Relaxed crystal structures

Hf4Ni2C (Fd-3m), relaxed in r2SCAN:
{"group": "Fd-3m", "origin": 2, "cell": {"a": 12.11}, "sites": [["Hf", "48f", 0.4398, 0.125, 0.125], ["Hf", "16c", 0, 0, 0], ["Ni", "32e", 0.2128, 0.2128, 0.2128], ["C", "16d", 0.5, 0.5, 0.5]]}

Ni2Be4C (I4/mmm), relaxed in r2SCAN:
{"group": "I4/mmm", "cell": {"a": 3.279, "c": 10.71}, "sites": [["C", "2a", 0, 0, 0], ["Be", "8g", 0, 0.5, 0.1023], ["Ni", "4e", 0, 0, 0.2555]]}

Ni6BC (P21/m), relaxed in r2SCAN:
{"group": "P2_1/m", "cell": {"a": 4.999, "b": 6.64, "c": 4.388, "beta": 89.36}, "sites": [["Ni", "4f", 0.1829, 0.0643, 0.3364], ["Ni", "4f", 0.672, 0.071, 0.1705], ["Ni", "2e", 0.0383, 0.25, 0.8707], ["Ni", "2e", 0.5255, 0.25, 0.6657], ["B", "2e", 0.8822, 0.25, 0.4544], ["C", "2e", 0.3808, 0.25, 0.0673]]}

Ni6BC (Pmn21), relaxed in r2SCAN:
{"group": "Pmn2_1", "cell": {"a": 6.622, "b": 5.002, "c": 4.393}, "sites": [["B", "2a", 0, 0.6325, 0.454], ["C", "2a", 0, 0.131, 0.0665], ["Ni", "2a", 0, 0.7848, 0.8729], ["Ni", "2a", 0, 0.2795, 0.6673], ["Ni", "4b", 0.1814, 0.9363, 0.3375], ["Ni", "4b", 0.1837, 0.4203, 0.1699]]}
